Relaxed structures: P42/mnm MgF2(100) on I-42d AgInTe2(110)

4 cells of MgF2(100) on 1 of AgInTe2(110), with [01-2] along [1-11]; the film is strained by +4.8% and +0.2% in the plane and −2.1% along its normal. The learned potential PET-MAD placed the film on the substrate, for up to three pairs of terminations. DFT then relaxed up to 6 Å on each side of the interface, with the rest of the substrate held and the rest of the film rigid, and the same atoms of each slab alone.

The interface (10 Ag, 64 F, 10 In, 32 Mg and 20 Te atoms), relaxed in r2SCAN+rVV10:
136
Lattice="7.8335 0 0 -2.446 7.4418 0 0 0 56" pbc="T T F"
Te -1.247 6.55 7.593
Te 3.864 2.847 8.094
Ag 3.363 0.159 8.845
In 6.213 4.16 8.792
Ag -2.165 7.149 10.115
Te 0.016 2.611 10.423
In 2.587 3.719 10.416
Te 2.865 6.512 10.426
Te -1.173 6.496 12.649
In 3.917 0 12.668
Te 3.99 2.807 12.688
Ag -1.223 3.721 12.668
Te 0.073 2.807 14.945
In 0 0 14.965
Ag 2.694 3.721 14.965
Te 2.744 6.496 14.985
Te 3.967 2.775 17.242
Ag 3.917 0 17.262
In -1.223 3.721 17.262
Te -1.15 6.527 17.281
Te 2.767 6.527 19.539
Ag 0 0 19.559
Te 0.05 2.775 19.578
In 2.694 3.721 19.559
Te -1.173 6.496 21.836
In 3.917 0 21.855
Te 3.99 2.807 21.875
Ag -1.223 3.721 21.855
Te 0.073 2.807 24.133
In 0 0 24.152
Ag 2.694 3.721 24.152
Te 2.744 6.496 24.172
Te 3.98 2.786 26.422
In -1.229 3.773 26.44
Te -1.022 6.558 26.403
Ag 4.158 0.025 26.525
Ag 4.845 7.407 28.043
In 2.392 3.953 28.37
Te -0.049 2.663 28.715
Te 2.467 6.585 28.996
F 2.648 3.397 30.596
F 5.205 1.78 30.788
F 0.03 5.411 30.77
F -2.399 7.307 30.78
Mg 6.102 0.198 31.536
Mg 0.869 3.875 31.588
Mg 3.529 1.993 31.682
Mg -1.62 5.782 31.654
F 1.618 2.135 32.425
F 4.315 5.824 32.414
F 4.183 0.261 32.455
F -0.985 3.977 32.462
F 6.842 1.223 33.041
F 1.715 4.928 33.005
F 4.247 3.103 33.072
F -0.859 6.817 33.089
Mg 0.837 1.061 33.888
Mg 6.095 2.904 33.893
Mg 3.536 4.79 33.888
Mg 0.973 6.623 33.885
F 2.67 0.879 34.757
F 0.093 2.728 34.76
F 5.357 4.591 34.766
F 2.786 6.445 34.759
F 5.292 1.791 35.285
F 2.72 3.663 35.284
F 0.159 5.512 35.281
F -2.419 7.38 35.285
Mg 6.045 0.129 36.157
Mg 3.475 1.99 36.157
Mg 0.905 3.85 36.157
Mg -1.665 5.711 36.157
F 4.235 0.331 37.033
F 1.665 2.191 37.033
F -0.905 4.052 37.033
F 4.359 5.912 37.033
F 6.868 1.263 37.52
F 4.298 3.123 37.52
F 1.728 4.984 37.52
F -0.842 6.844 37.52
Mg 0.843 1.06 38.4
Mg 6.107 2.92 38.4
Mg 3.537 4.781 38.4
Mg 0.967 6.641 38.4
F 2.653 0.857 39.279
F 0.083 2.717 39.279
F 5.347 4.578 39.279
F 2.777 6.438 39.279
F 5.285 1.79 39.767
F 2.715 3.65 39.767
F 0.145 5.51 39.767
F 5.409 7.371 39.767
Mg 6.045 0.129 40.644
Mg 3.475 1.99 40.644
Mg 0.905 3.85 40.644
Mg -1.665 5.711 40.644
F 4.235 0.331 41.521
F 1.665 2.191 41.521
F -0.905 4.052 41.521
F 4.359 5.912 41.521
F 6.868 1.263 42.008
F 4.298 3.123 42.008
F 1.728 4.984 42.008
F -0.842 6.844 42.008
Mg 0.843 1.06 42.888
Mg 6.107 2.92 42.888
Mg 3.537 4.781 42.888
Mg 0.967 6.641 42.888
F 2.659 0.863 43.769
F 0.09 2.723 43.769
F 5.353 4.584 43.769
F 2.783 6.444 43.769
F 5.294 1.797 44.275
F 2.724 3.658 44.275
F 0.154 5.518 44.275
F -2.415 7.379 44.275
Mg 6.047 0.131 45.15
Mg 3.477 1.992 45.15
Mg 0.907 3.852 45.15
Mg -1.663 5.713 45.15
F 4.22 0.311 46.021
F 1.65 2.171 46.021
F -0.92 4.032 46.021
F 4.344 5.892 46.021
F 6.812 1.188 46.604
F 4.242 3.048 46.604
F 1.672 4.909 46.604
F -0.898 6.769 46.604
Mg 0.888 1.118 47.455
Mg 6.152 2.979 47.455
Mg 3.582 4.839 47.455
Mg 1.012 6.7 47.455
F 2.514 0.657 48.398
F -0.056 2.518 48.398
F 5.207 4.378 48.398
F 2.637 6.238 48.398

The strained slab of P42/mnm MgF2(100) alone (64 F and 32 Mg atoms), relaxed in r2SCAN+rVV10:
96
Lattice="7.8335 0 0 -2.446 7.4418 0 0 0 32" pbc="T T F"
F 5.156 1.601 7.144
F 2.586 3.461 7.144
F 0.016 5.322 7.144
F 5.28 7.183 7.144
Mg 6.094 0.192 8.07
Mg 3.524 2.052 8.07
Mg 0.954 3.912 8.069
Mg -1.616 5.773 8.07
F 4.182 0.256 8.919
F 1.612 2.116 8.92
F -0.957 3.977 8.92
F 4.306 5.837 8.919
F 6.853 1.24 9.508
F 4.283 3.101 9.508
F 1.713 4.961 9.508
F -0.857 6.822 9.508
Mg 0.848 1.06 10.368
Mg 6.111 2.921 10.368
Mg 3.541 4.781 10.368
Mg 0.972 6.642 10.368
F 2.665 0.866 11.247
F 0.095 2.726 11.246
F 5.359 4.587 11.247
F 2.789 6.447 11.246
F 5.295 1.794 11.753
F 2.725 3.654 11.753
F 0.155 5.515 11.753
F -2.415 7.375 11.753
Mg 6.05 0.132 12.635
Mg 3.48 1.992 12.635
Mg 0.91 3.853 12.635
Mg -1.66 5.713 12.635
F 4.24 0.333 13.512
F 1.67 2.194 13.512
F -0.9 4.054 13.512
F 4.364 5.915 13.512
F 6.873 1.265 13.999
F 4.303 3.126 13.999
F 1.733 4.986 13.999
F -0.837 6.847 13.999
Mg 0.848 1.062 14.879
Mg 6.112 2.923 14.879
Mg 3.542 4.783 14.879
Mg 0.972 6.644 14.879
F 2.658 0.859 15.757
F 0.088 2.72 15.757
F 5.352 4.58 15.757
F 2.782 6.441 15.757
F 5.29 1.792 16.245
F 2.72 3.652 16.245
F 0.151 5.513 16.245
F -2.419 7.373 16.245
Mg 6.05 0.132 17.123
Mg 3.48 1.992 17.123
Mg 0.91 3.853 17.123
Mg -1.66 5.713 17.123
F 4.24 0.333 18
F 1.67 2.194 18
F -0.9 4.054 18
F 4.364 5.915 18
F 6.873 1.265 18.487
F 4.303 3.126 18.487
F 1.733 4.986 18.487
F -0.837 6.847 18.487
Mg 0.848 1.062 19.366
Mg 6.112 2.923 19.366
Mg 3.542 4.783 19.366
Mg 0.972 6.644 19.366
F 2.665 0.865 20.247
F 0.095 2.725 20.247
F 5.358 4.586 20.247
F 2.788 6.446 20.247
F 5.299 1.8 20.754
F 2.73 3.66 20.754
F 0.16 5.521 20.754
F -2.41 7.381 20.754
Mg 6.052 0.134 21.629
Mg 3.482 1.994 21.629
Mg 0.912 3.854 21.629
Mg -1.658 5.715 21.629
F 4.225 0.313 22.499
F 1.655 2.174 22.499
F -0.914 4.034 22.499
F 4.349 5.895 22.499
F 6.817 1.19 23.083
F 4.247 3.051 23.083
F 1.677 4.911 23.083
F -0.893 6.772 23.083
Mg 0.893 1.121 23.933
Mg 6.157 2.981 23.933
Mg 3.587 4.842 23.933
Mg 1.017 6.702 23.933
F 2.519 0.659 24.877
F -0.051 2.52 24.877
F 5.212 4.38 24.877
F 2.643 6.241 24.877
